Relaxed structures from a DFT study of an O dangling bond (backed by one Hf) near the interface of amorphous HfO2 on monolayer MoS2

They can include metastable forms and reference structures, such as a clean host or a free molecule. Learned potentials proposed many of the starting structures, and made any amorphous part.

A periodic cell (H15Hf92Mo32O192S64, charge +1), relaxed in HSE06+D3(BJ):
395
Lattice="12.6898 10.9897 0 -12.6898 10.9897 0 0 0 19.6023" pbc="T T T"
S -3.48 4.102 1.549
S -0.312 4.101 1.547
S -1.898 6.849 1.515
S -5.089 6.861 1.525
S 1.274 6.857 1.534
S 7.603 6.864 1.544
S -9.831 9.62 1.543
S -3.492 9.631 1.548
S -0.3 9.621 1.517
S 2.864 9.623 1.545
S -5.089 12.359 1.535
S 7.603 12.355 1.545
S -6.677 15.098 1.542
S 6.013 15.097 1.544
S -1.901 17.839 1.531
S 1.272 17.845 1.541
S -0.306 20.608 1.527
S 1.264 1.361 1.556
S 2.843 4.103 1.568
S 4.418 6.873 1.567
S -6.679 9.617 1.557
S 6.018 9.617 1.571
S 9.195 9.629 1.566
S -8.267 12.358 1.551
S -1.895 12.367 1.569
S 1.269 12.355 1.56
S 4.427 12.358 1.56
S 10.791 12.363 1.576
S -3.48 15.097 1.554
S -0.309 15.093 1.554
S 2.844 15.094 1.575
S 4.416 17.861 1.565
Mo -1.887 8.687 3.042
Mo -0.315 0.439 3.094
Mo -1.899 3.21 3.102
Mo 1.262 3.189 3.103
Mo -6.668 5.947 3.072
Mo -3.497 5.95 3.058
Mo -0.314 5.944 3.067
Mo 2.846 5.941 3.09
Mo 6.018 5.942 3.078
Mo -8.255 8.699 3.092
Mo -5.09 8.688 3.064
Mo 1.273 8.689 3.064
Mo 4.435 8.7 3.098
Mo 7.599 8.689 3.087
Mo -9.845 11.441 3.096
Mo -6.673 11.444 3.085
Mo -0.313 11.429 3.09
Mo 2.847 11.442 3.101
Mo 6.018 11.445 3.097
Mo -3.504 11.451 3.079
Mo 9.187 11.452 3.094
Mo -8.253 14.185 3.092
Mo -5.085 14.191 3.072
Mo -1.899 14.198 3.103
Mo 1.264 14.18 3.111
Mo 4.438 14.187 3.098
Mo 7.607 14.192 3.074
Mo -3.498 16.936 3.075
Mo -0.313 16.933 3.078
Mo 2.85 16.933 3.095
Mo -1.889 19.676 3.058
Mo 1.272 19.679 3.069
S 1.254 1.351 4.63
S -3.501 4.134 4.615
S -0.314 4.138 4.627
S 2.859 4.112 4.635
S -5.078 6.866 4.599
S -1.914 6.864 4.582
S 1.266 6.862 4.613
S 4.438 6.857 4.62
S 7.602 6.856 4.62
S -9.844 9.603 4.625
S -6.66 9.608 4.626
S -3.486 9.58 4.561
S -0.31 9.579 4.588
S 2.841 9.6 4.627
S 6.024 9.61 4.639
S 9.206 9.585 4.582
S -1.922 12.348 4.622
S 1.252 12.338 4.634
S -8.254 12.355 4.631
S -5.093 12.365 4.618
S 4.435 12.358 4.639
S 7.599 12.372 4.628
S 10.774 12.357 4.633
S -6.662 15.107 4.615
S -3.503 15.112 4.62
S -0.315 15.122 4.633
S 2.862 15.106 4.642
S 6.032 15.115 4.614
S -1.912 17.85 4.595
S 1.271 17.854 4.621
S 4.447 17.852 4.621
S -0.305 20.572 4.596
H -3.661 10.092 6.658
H 9.063 10.176 6.659
H -1.404 18.406 6.923
H -1.394 7.414 6.963
H -3.656 3.434 7.142
H -3.722 14.382 7.116
O -10.215 12.936 7.202
O 2.478 13.05 7.225
O -0.58 2.601 7.345
O -0.792 10.669 7.267
O 11.902 10.678 7.274
O -3.545 10.761 7.337
O 9.171 10.836 7.349
O -0.651 13.563 7.337
O -0.525 7.511 7.362
H 6.275 16.407 7.402
O -0.554 18.502 7.361
O -5.957 6.265 7.517
Hf -1.984 12.178 7.513
Hf 10.766 12.226 7.539
O 1.677 4.777 7.638
O 1.577 15.747 7.61
O 3.627 17.563 7.624
O 3.744 6.654 7.66
O -7.494 14.641 7.691
O -8.406 9.711 7.799
O 4.309 9.825 7.834
O 5.335 14.88 7.794
O -10.809 9.724 7.934
O -3.767 13.81 7.895
O 8.975 13.841 7.913
O 1.907 9.788 7.951
O -7.555 11.953 8.219
Hf 1.111 2.856 8.331
Hf 3.675 4.753 8.291
O -1.651 5.017 8.34
Hf -9.634 11.421 8.288
Hf 3.075 11.525 8.312
O 5.168 12.122 8.253
Hf 1.015 13.848 8.333
Hf 3.585 15.682 8.278
O -1.682 16.01 8.341
Hf -0.03 9.291 8.396
Hf -0.053 20.274 8.396
O -5.117 8.923 8.481
O 7.557 9.033 8.462
Hf 0.137 5.817 8.568
Hf 3.261 8.245 8.635
Hf -6.217 13.44 8.551
O -5.909 16.519 8.63
Hf 0.111 16.817 8.568
Hf 3.237 19.156 8.622
Hf 6.606 13.618 8.666
Hf -6.735 10.1 8.837
Hf 5.975 10.297 8.83
O 1.32 7.516 9.051
O 1.281 18.494 9.067
Hf -5.482 6.978 9.238
O -5.235 11.596 9.216
O 7.505 11.705 9.24
O 1.052 1.113 9.293
O 1.056 12.104 9.287
O -3.561 6.449 9.419
O -1.973 8.861 9.401
Hf -3.597 10.054 9.387
Hf 9.12 10.11 9.379
O -2.257 11.72 9.412
O 10.472 11.729 9.436
O -5.334 15.443 9.392
O -2.013 19.832 9.414
Hf 7.25 7.274 9.549
O -3.614 17.396 9.507
O 2.977 3.228 9.579
Hf -3.05 4.426 9.597
O -7.386 8.045 9.556
O 5.316 8.099 9.594
O 2.955 14.186 9.594
Hf -3.05 15.399 9.591
O 7.496 15.419 9.565
O 0.579 4.258 9.896
O 0.558 15.256 9.879
O 3.764 5.531 10.203
O 3.723 16.518 10.161
O 0.461 9.705 10.348
O -9.538 11.131 10.301
O 3.171 11.17 10.312
O 0.432 20.701 10.34
O -0.471 6.558 10.433
O -6.743 13.54 10.452
O 5.965 13.553 10.527
O -0.48 17.549 10.461
O -1.578 3.209 10.592
O -1.572 14.2 10.555
O 3.066 19.257 10.748
O 3.071 8.289 10.756
O -6.925 10.548 10.759
O 5.803 10.589 10.768
Hf -2.455 7.375 10.929
O 8.418 8.529 10.859
O -4.21 8.569 10.861
O -4.173 13.765 10.866
O 8.555 13.641 11.022
Hf -2.43 18.332 10.967
O -6.183 6.222 11.095
O 6.519 6.25 11.229
Hf 0.893 7.942 11.175
Hf -11.522 11.516 11.182
Hf 1.166 11.514 11.182
Hf 0.891 18.952 11.18
Hf 4.595 6.979 11.336
O 8.879 10.927 11.3
O -3.839 10.983 11.283
Hf -2.404 12.59 11.278
Hf 10.313 12.572 11.325
Hf 4.624 17.944 11.303
O -2.41 5.366 11.369
Hf -5.629 12.035 11.367
Hf 7.11 12.073 11.437
O -2.399 16.327 11.387
Hf 2.945 3.99 11.454
Hf 2.978 14.968 11.465
Hf -0.477 4.687 11.63
Hf -5.881 15.135 11.6
Hf 6.871 15.162 11.573
Hf -0.462 15.664 11.64
Hf -8.664 10.183 11.852
Hf 4.048 10.225 11.86
O 1.528 5.441 11.96
O 1.538 16.387 11.967
O 1.808 2.297 12.091
O -1.025 8.268 12.116
O -0.67 11.777 12.135
O 1.807 13.285 12.098
O -1.028 19.269 12.137
O -0.638 0.772 12.188
O -7.792 15.208 12.32
O 4.915 15.251 12.296
O -7.467 8.597 12.474
O 5.218 8.628 12.495
O -10.63 10.227 12.47
O 2.087 10.263 12.486
Hf -4.412 9.32 12.76
Hf 8.292 9.325 12.791
O -4.468 4.695 13.046
O -3.385 7.423 12.994
O 1.544 7.896 13.029
O -8.137 11.634 13.006
O 4.591 11.652 13.026
O -5.797 13.425 12.974
O 6.885 13.438 13.05
O -4.512 15.677 13.034
O -3.383 18.404 12.985
O 1.538 18.864 13.028
O -5.568 10.889 13.138
O 3.788 6.548 13.171
O 7.164 10.898 13.186
O -2.889 12.73 13.245
O 3.787 17.53 13.15
O 9.829 12.694 13.3
O -0.351 3.601 13.36
O -0.353 14.572 13.36
O 9.985 9.846 13.528
O -2.717 9.868 13.493
O -0.474 17.146 13.637
O 2.787 4.045 13.681
O -0.467 6.175 13.671
O 2.821 15.011 13.686
Hf 1.786 6.085 13.995
Hf -1.609 7.975 14.043
Hf 1.817 17.062 13.986
Hf 1.341 2.608 14.139
Hf -1.496 11.387 14.096
Hf 11.216 11.365 14.136
Hf 1.356 13.594 14.143
Hf -1.602 18.942 14.072
O -6.635 5.978 14.203
O 6.033 5.984 14.238
Hf -7.638 7.766 14.327
Hf 5.059 7.789 14.348
Hf -4.135 14.029 14.28
Hf 8.569 14.028 14.293
Hf -4.599 6.311 14.403
O -5.481 8.339 14.384
O 7.216 8.337 14.389
Hf 1.619 9.467 14.383
Hf -6.785 11.894 14.416
Hf -4.616 17.296 14.399
Hf 1.622 20.441 14.377
Hf 4.637 4.51 14.475
O -0.414 9.642 14.493
Hf 5.928 11.905 14.455
Hf 4.671 15.481 14.457
O -0.411 20.59 14.541
O -10.97 11.529 14.655
O 1.74 11.54 14.67
O -9.111 9.111 14.82
O 3.569 9.105 14.848
O -2.653 6.208 15.139
O -7.877 13.514 15.123
O 4.816 13.508 15.147
O -2.671 17.178 15.125
Hf -1.096 4.802 15.19
Hf -1.094 15.786 15.154
O -0.22 1.768 15.338
O 0.954 4.567 15.328
O -0.218 12.761 15.326
O 0.963 15.557 15.311
O 1.332 7.557 15.373
O -2.478 14.278 15.426
O 1.381 18.53 15.366
O -2.47 3.29 15.455
O -4.839 4.56 15.518
O 3.42 5.838 15.501
O -5.159 12.797 15.504
O 7.551 12.802 15.543
O -4.851 15.544 15.509
O 3.455 16.823 15.479
O -6.967 10.323 15.632
O 5.732 10.306 15.645
O 10.215 11.536 15.804
O -2.478 11.553 15.774
O -2.681 8.728 15.854
O 9.98 8.718 15.873
O 2.284 2.597 16.097
O 2.286 13.591 16.109
O -7.428 7.833 16.356
O 5.261 7.833 16.376
O -0.681 17.551 16.393
O -0.675 6.51 16.484
O -4.813 6.972 16.477
O 7.872 6.962 16.476
Hf -5.609 8.929 16.576
Hf 7.084 8.926 16.604
O -11.022 9.678 16.631
O 1.66 9.687 16.641
O -7.392 15.517 16.596
O 5.313 15.519 16.6
Hf -11.384 11.712 16.703
Hf 1.303 11.721 16.709
Hf -8.783 9.515 16.835
Hf 3.902 9.518 16.855
Hf -1.433 2.088 17.034
Hf -1.439 13.092 17.012
Hf -2.481 7.141 17.115
O -4.583 10.547 17.116
Hf -8.437 13.446 17.087
Hf 4.253 13.454 17.104
O -0.835 15.085 17.133
Hf -2.489 18.115 17.11
O -0.827 4.067 17.162
O 8.104 10.545 17.154
Hf 0.848 18.723 17.236
Hf 1.248 3.984 17.293
Hf -5.46 5.097 17.332
Hf 0.847 7.729 17.256
Hf -2.4 10.21 17.316
Hf 10.288 10.197 17.341
O -9.33 11.526 17.283
O 3.358 11.532 17.3
Hf 1.244 14.983 17.283
Hf -5.47 16.082 17.326
O -0.599 11.138 17.39
O 12.099 11.118 17.401
Hf 3.81 5.987 17.465
Hf -4.923 12.559 17.477
Hf 7.774 12.563 17.512
Hf 3.821 16.982 17.451
O 3.071 7.921 17.803
O 1.645 16.92 17.843
O 3.082 18.909 17.793
O 1.66 5.919 17.864
O -1.039 8.488 17.921
O -6.864 12.558 17.9
O 5.825 12.563 17.915
O -1.047 19.448 17.932
O 0.58 2.206 18.001
O 3.27 3.988 18.046
O 0.56 13.217 17.995
O 3.267 14.998 18.044
O -7.027 9.506 18.118
O 5.659 9.506 18.137
O -4.855 14.438 18.119
O 7.839 14.446 18.139
O -3.496 5.683 18.222
O -3.674 8.558 18.242
O -2.928 12.283 18.155
O 9.77 12.273 18.183
O -3.505 16.661 18.222
O 9.005 8.536 18.253
O -7.002 6.101 18.515
O 5.686 6.084 18.522
H -6.859 10.397 18.452
H 5.829 10.396 18.472
H -3.121 4.904 18.639
H -3.138 15.877 18.636
H 5.851 6.826 19.108
H -6.839 6.854 19.086
H 8.91 8.428 19.2
H -3.773 8.476 19.192

A periodic cell (H15Hf92Mo32O192S64, net moment 1 μB), relaxed in HSE06+D3(BJ):
395
Lattice="12.6898 10.9897 0 -12.6898 10.9897 0 0 0 19.6023" pbc="T T T"
S 1.302 1.354 1.55
S -0.274 4.095 1.547
S -1.861 6.842 1.521
S -5.053 6.851 1.53
S 1.311 6.851 1.54
S 7.638 6.856 1.54
S -9.792 9.609 1.541
S -0.261 9.611 1.526
S -8.228 12.349 1.548
S -5.052 12.348 1.534
S 7.635 12.347 1.547
S -6.641 15.088 1.539
S -3.442 15.084 1.549
S -1.863 17.827 1.524
S 1.312 17.832 1.541
S -0.268 20.596 1.518
S -3.446 4.094 1.55
S 2.881 4.097 1.569
S 4.452 6.869 1.572
S -6.64 9.606 1.558
S -3.452 9.622 1.553
S 2.9 9.614 1.555
S 6.051 9.608 1.574
S 9.229 9.62 1.56
S 1.307 12.344 1.567
S 4.462 12.348 1.568
S -1.857 12.355 1.571
S 10.825 12.356 1.569
S -0.27 15.081 1.556
S 2.882 15.082 1.581
S 6.047 15.089 1.55
S 4.454 17.851 1.571
Mo -1.85 8.678 3.05
Mo -1.852 19.666 3.05
Mo -0.279 0.43 3.084
Mo -1.861 3.2 3.099
Mo 1.3 3.18 3.101
Mo -6.631 5.938 3.079
Mo -3.46 5.941 3.062
Mo -0.277 5.936 3.071
Mo 2.884 5.933 3.094
Mo 6.055 5.933 3.074
Mo -8.218 8.69 3.094
Mo -5.052 8.679 3.068
Mo 1.31 8.68 3.075
Mo 4.472 8.691 3.107
Mo 7.635 8.68 3.086
Mo -9.808 11.432 3.092
Mo -6.636 11.435 3.084
Mo -3.467 11.442 3.081
Mo -0.277 11.419 3.096
Mo 2.883 11.432 3.111
Mo 6.055 11.435 3.102
Mo 9.224 11.443 3.09
Mo -8.215 14.175 3.091
Mo -5.048 14.181 3.069
Mo -1.862 14.187 3.103
Mo 1.301 14.17 3.116
Mo 4.475 14.178 3.106
Mo 7.643 14.183 3.077
Mo -3.462 16.925 3.067
Mo -0.277 16.923 3.076
Mo 2.887 16.923 3.099
Mo 1.31 19.669 3.064
S 1.286 1.338 4.622
S -3.462 4.123 4.616
S -0.277 4.125 4.626
S 2.898 4.101 4.636
S 4.481 6.844 4.623
S 7.641 6.844 4.615
S -5.04 6.858 4.605
S -1.875 6.854 4.589
S 1.303 6.851 4.621
S -9.81 9.595 4.622
S -6.623 9.601 4.628
S -3.449 9.574 4.567
S -0.273 9.571 4.598
S 2.879 9.59 4.639
S 6.065 9.599 4.644
S 9.246 9.575 4.576
S -8.218 12.345 4.629
S -1.887 12.34 4.627
S 1.286 12.33 4.642
S 4.473 12.348 4.647
S 10.813 12.347 4.628
S -5.057 12.357 4.617
S 7.639 12.361 4.629
S -6.624 15.098 4.611
S -3.468 15.104 4.617
S -0.282 15.114 4.635
S 2.897 15.097 4.649
S 6.07 15.105 4.621
S -1.878 17.841 4.587
S 1.304 17.847 4.62
S 4.482 17.845 4.627
S -0.27 20.563 4.588
H 9.119 10.17 6.642
H -3.66 10.087 6.671
H -1.43 18.399 6.936
H -1.35 7.384 6.986
H -3.594 3.413 7.126
O -10.17 12.902 7.124
H -3.731 14.37 7.141
O 11.941 10.677 7.247
O 2.472 13.04 7.236
O -0.78 10.641 7.28
O -3.539 10.762 7.343
O 9.207 10.817 7.346
O -0.655 13.552 7.335
O -0.559 18.486 7.333
O -0.507 2.581 7.359
O -0.485 7.491 7.391
H 6.275 16.403 7.423
O -5.962 6.265 7.521
O 3.532 6.802 7.509
Hf -1.96 12.144 7.535
O 1.723 4.824 7.639
Hf 10.813 12.224 7.557
O 1.565 15.738 7.619
O 3.621 17.56 7.629
O -7.361 14.676 7.663
O -8.377 9.724 7.8
O 4.296 9.827 7.85
O 5.319 14.861 7.801
O -10.783 9.733 7.929
O -3.801 13.806 7.923
O 9.048 13.829 7.904
O 1.902 9.8 8.012
Hf 3.852 4.928 8.219
O 5.804 6.049 8.186
O -7.505 11.991 8.242
Hf 1.236 2.891 8.253
Hf -9.575 11.435 8.276
Hf 3.09 11.53 8.339
O 5.167 12.096 8.276
Hf 1.006 13.835 8.347
Hf 3.57 15.677 8.282
O -1.719 16 8.346
O -1.559 4.98 8.395
Hf -0.035 20.26 8.365
O -5.116 8.934 8.475
O 7.528 8.951 8.472
Hf -0.027 9.281 8.455
Hf 0.203 5.827 8.589
Hf -6.121 13.528 8.623
Hf 0.073 16.8 8.561
Hf 3.242 19.168 8.615
Hf 3.241 8.27 8.698
Hf 6.586 13.581 8.659
Hf -6.714 10.149 8.846
Hf 5.967 10.219 8.868
O 1.27 18.495 9.047
O 1.299 7.544 9.12
Hf -5.474 6.994 9.235
O -5.199 11.608 9.242
O 7.506 11.661 9.229
O 1.162 1.177 9.281
O 1.031 12.103 9.317
O 3.123 3.313 9.446
O -3.551 6.418 9.395
Hf 7.13 7.041 9.402
O -1.98 8.839 9.413
Hf -3.599 10.043 9.403
Hf 9.096 10.062 9.363
O -2.235 11.692 9.433
O 10.498 11.7 9.434
O -3.648 17.433 9.384
O -1.999 19.823 9.37
O 7.506 15.384 9.545
Hf -3.039 4.4 9.59
O -7.386 8.039 9.554
O 5.279 8.151 9.647
O 2.941 14.173 9.601
Hf -3.121 15.391 9.605
O -5.268 15.455 9.565
O 0.523 15.241 9.877
O 0.776 4.249 10.008
O 3.628 5.705 10.103
O 3.712 16.499 10.164
O -9.502 11.117 10.292
O 3.157 11.161 10.333
O 0.432 20.724 10.304
O -0.496 6.535 10.442
O 0.445 9.692 10.405
O -0.493 17.541 10.444
O -6.752 13.524 10.498
O 5.977 13.535 10.522
O -1.523 3.206 10.572
O -1.612 14.195 10.587
O 3.058 19.247 10.733
O 8.419 8.533 10.828
O -6.891 10.535 10.778
O 5.794 10.614 10.796
Hf -2.471 7.349 10.93
O 3.052 8.301 10.861
O -4.233 8.529 10.85
Hf -2.482 18.347 10.901
O -4.157 13.636 10.96
O 8.591 13.645 10.999
O -6.186 6.201 11.071
O 6.509 6.298 11.193
Hf 0.88 7.904 11.232
Hf -11.496 11.525 11.153
Hf 1.16 11.498 11.212
Hf 0.863 18.964 11.15
Hf 2.775 4.071 11.274
O -3.825 10.926 11.306
O 8.898 10.925 11.286
Hf -2.399 12.558 11.304
Hf 10.34 12.566 11.3
O -2.453 16.352 11.342
Hf 4.623 17.939 11.278
O -2.433 5.337 11.377
Hf 4.571 6.933 11.41
Hf -5.602 12.051 11.4
Hf 7.138 12.057 11.423
Hf 2.966 14.957 11.473
Hf -5.904 15.158 11.543
Hf -0.491 4.697 11.636
Hf 6.875 15.15 11.554
Hf -0.502 15.67 11.627
Hf -8.647 10.168 11.843
Hf 4.035 10.191 11.863
O 1.802 2.327 12.035
O 1.482 5.601 11.963
O 1.514 16.358 11.964
O -1.058 8.248 12.127
O 1.799 13.281 12.114
O -1.062 19.268 12.088
O -0.617 0.775 12.175
O 4.815 4.444 12.172
O -0.659 11.769 12.193
O 4.915 15.225 12.294
O -10.626 10.222 12.442
O -7.46 8.572 12.47
O 5.238 8.621 12.5
O 2.091 10.287 12.537
Hf -4.429 9.315 12.754
Hf 8.286 9.31 12.75
O -4.48 4.69 13.044
O -3.411 7.414 12.998
O -8.152 11.607 13.018
O 6.894 13.423 13.032
O -5.863 13.455 12.999
O -4.533 15.687 13.012
O -3.402 18.401 12.965
O 1.513 18.86 12.998
O 1.487 7.938 13.095
O 4.559 11.605 13.074
O 3.766 17.518 13.117
O -5.553 10.906 13.169
O 7.169 10.892 13.172
O -0.346 3.619 13.348
O 3.755 6.624 13.273
O -2.901 12.704 13.276
O 9.839 12.7 13.279
O -0.38 14.579 13.359
O 9.978 9.844 13.504
O -2.739 9.852 13.518
O 2.744 4.093 13.597
O -0.496 17.148 13.616
O -0.495 6.188 13.702
O 2.812 15.006 13.692
Hf 1.761 6.111 14.023
Hf 1.803 17.06 13.963
Hf -1.623 18.945 14.029
Hf 1.346 2.628 14.101
Hf -1.637 7.982 14.058
Hf -1.515 11.377 14.127
Hf 11.215 11.36 14.111
Hf 1.33 13.596 14.146
O -6.646 5.963 14.191
O 6.011 6.022 14.221
Hf -7.665 7.737 14.318
Hf -4.158 14.038 14.256
Hf 8.569 14.022 14.278
Hf 1.617 20.445 14.344
Hf 4.591 4.557 14.398
Hf -4.615 6.308 14.405
Hf 5.087 7.861 14.374
O -5.502 8.336 14.386
O 7.235 8.344 14.399
Hf 1.605 9.486 14.425
Hf -6.804 11.918 14.413
Hf 5.927 11.881 14.442
Hf 4.665 15.463 14.443
Hf -4.628 17.296 14.379
O -0.436 9.633 14.533
O -0.414 20.584 14.507
O -10.972 11.539 14.616
O 1.712 11.551 14.706
O -9.117 9.11 14.794
O 3.551 9.113 14.894
O 4.821 13.499 15.144
O -7.901 13.562 15.066
Hf -1.11 15.786 15.144
O -2.679 17.188 15.11
Hf -1.113 4.816 15.207
O -2.671 6.223 15.157
O -0.218 1.775 15.312
O 0.933 4.571 15.322
O -0.241 12.773 15.341
O 0.952 15.561 15.301
O 1.374 18.532 15.341
O -2.473 3.293 15.446
O 1.333 7.562 15.426
O -2.502 14.29 15.426
O -4.842 4.554 15.518
O 3.362 5.76 15.535
O -5.169 12.81 15.501
O 7.555 12.801 15.533
O -4.861 15.553 15.491
O 3.465 16.845 15.453
O -6.98 10.343 15.642
O 5.741 10.26 15.615
O 10.219 11.537 15.785
O -2.499 11.558 15.805
O -2.712 8.739 15.882
O 9.979 8.725 15.859
O 2.285 2.616 16.061
O 2.277 13.599 16.114
O -7.441 7.836 16.344
O 5.253 7.821 16.412
O -0.684 17.546 16.391
O -0.693 6.511 16.518
O -4.836 6.972 16.48
O 7.869 6.962 16.474
Hf -5.624 8.937 16.56
Hf 7.093 8.925 16.616
O -11.025 9.689 16.596
O -7.394 15.524 16.586
O 5.304 15.519 16.592
O 1.645 9.697 16.692
Hf -11.378 11.724 16.664
Hf 1.291 11.733 16.738
Hf -8.788 9.534 16.808
Hf 3.888 9.512 16.89
Hf -1.425 2.086 17.013
Hf -1.46 13.103 17.021
Hf -8.434 13.488 17.043
Hf -2.501 7.151 17.132
O -4.603 10.549 17.141
O 8.107 10.551 17.149
Hf 4.249 13.458 17.096
O -0.846 15.091 17.129
Hf -2.493 18.117 17.09
O -0.831 4.064 17.167
O -9.328 11.543 17.239
Hf 0.844 18.732 17.21
Hf 1.248 3.991 17.278
Hf -5.474 5.096 17.326
Hf 0.834 7.729 17.294
Hf -2.417 10.218 17.348
Hf 10.295 10.198 17.32
O 3.352 11.54 17.314
Hf 1.234 14.994 17.277
Hf -5.477 16.082 17.31
O 12.105 11.121 17.378
O -0.615 11.153 17.414
Hf 3.813 16.997 17.43
Hf 3.808 5.979 17.47
Hf -4.934 12.567 17.467
Hf 7.779 12.57 17.498
O 3.065 7.917 17.835
O 1.644 16.931 17.827
O 3.069 18.924 17.772
O 1.648 5.915 17.889
O -1.059 8.497 17.946
O -6.878 12.589 17.873
O 5.826 12.553 17.895
O -1.05 19.459 17.914
O 0.593 2.206 17.976
O 3.265 3.985 18.047
O 0.553 13.236 18.012
O 3.262 15.011 18.033
O -7.045 9.495 18.114
O 5.66 9.548 18.138
O -4.849 14.446 18.11
O 7.821 14.448 18.146
O -3.514 5.683 18.229
O 9.001 8.539 18.241
O -2.944 12.291 18.175
O 9.776 12.284 18.166
O -3.505 16.67 18.216
O -3.692 8.556 18.266
H 5.822 10.458 18.427
O -7.016 6.11 18.507
O 5.686 6.061 18.534
H -6.867 10.379 18.457
H -3.142 4.9 18.641
H -3.139 15.881 18.62
H -6.853 6.89 19.042
H 5.853 6.791 19.132
H 8.911 8.421 19.188
H -3.798 8.452 19.212
